Relaxed structures from a DFT study of a 4-layer stack of WSe2 in AbA BcB CbC AcA stacking; sites lettered from the bottom, anions in capitals

They can include metastable forms, forms that only their symmetry keeps from distorting, and reference structures, such as a clean host or a free molecule. Many lattices were held, and may come from another functional.

A free-standing sheet (8 Se and 4 W atoms), relaxed in r2SCAN+rVV10:
12
Lattice="2.8606 -1.6516 0 2.8606 1.6516 0 0 0 37" pbc="T T F"
Se 0 0 6.922
W 1.907 0 8.589
Se 0 0 10.257
Se 1.907 0 13.535
W 3.814 0 15.202
Se 1.907 0 16.87
Se 3.814 0 20.13
W 1.907 0 21.798
Se 3.814 0 23.465
Se 0 0 26.743
W 3.814 0 28.411
Se 0 0 30.078

A free-standing sheet (8 Se and 4 W atoms), relaxed in rev-vdW-DF2:
12
Lattice="2.857 -1.6495 0 2.857 1.6495 0 0 0 38" pbc="T T F"
Se 0 0 7.478
W 1.905 0 9.164
Se 0 0 10.853
Se 1.905 0 14.036
W 3.809 0 15.723
Se 1.905 0 17.412
Se 3.809 0 20.588
W 1.905 0 22.277
Se 3.809 0 23.964
Se 0 0 27.147
W 3.809 0 28.836
Se 0 0 30.522

A free-standing sheet (8 Se and 4 W atoms), relaxed in optB86b-vdW:
12
Lattice="2.855 -1.6483 0 2.855 1.6483 0 0 0 38" pbc="T T F"
Se 0 0 7.454
W 1.903 0 9.14
Se 0 0 10.83
Se 1.903 0 14.028
W 3.807 0 15.716
Se 1.903 0 17.406
Se 3.807 0 20.594
W 1.903 0 22.284
Se 3.807 0 23.972
Se 0 0 27.17
W 3.807 0 28.86
Se 0 0 30.546

A free-standing sheet (8 Se and 4 W atoms), relaxed in LDA:
12
Lattice="2.8167 -1.6262 0 2.8167 1.6262 0 0 0 37" pbc="T T F"
Se 0 0 7.194
W 1.878 0 8.864
Se 0 0 10.538
Se 1.878 0 13.619
W 3.756 0 15.291
Se 1.878 0 16.965
Se 3.756 0 20.035
W 1.878 0 21.709
Se 3.756 0 23.381
Se 0 0 26.462
W 3.756 0 28.136
Se 0 0 29.806
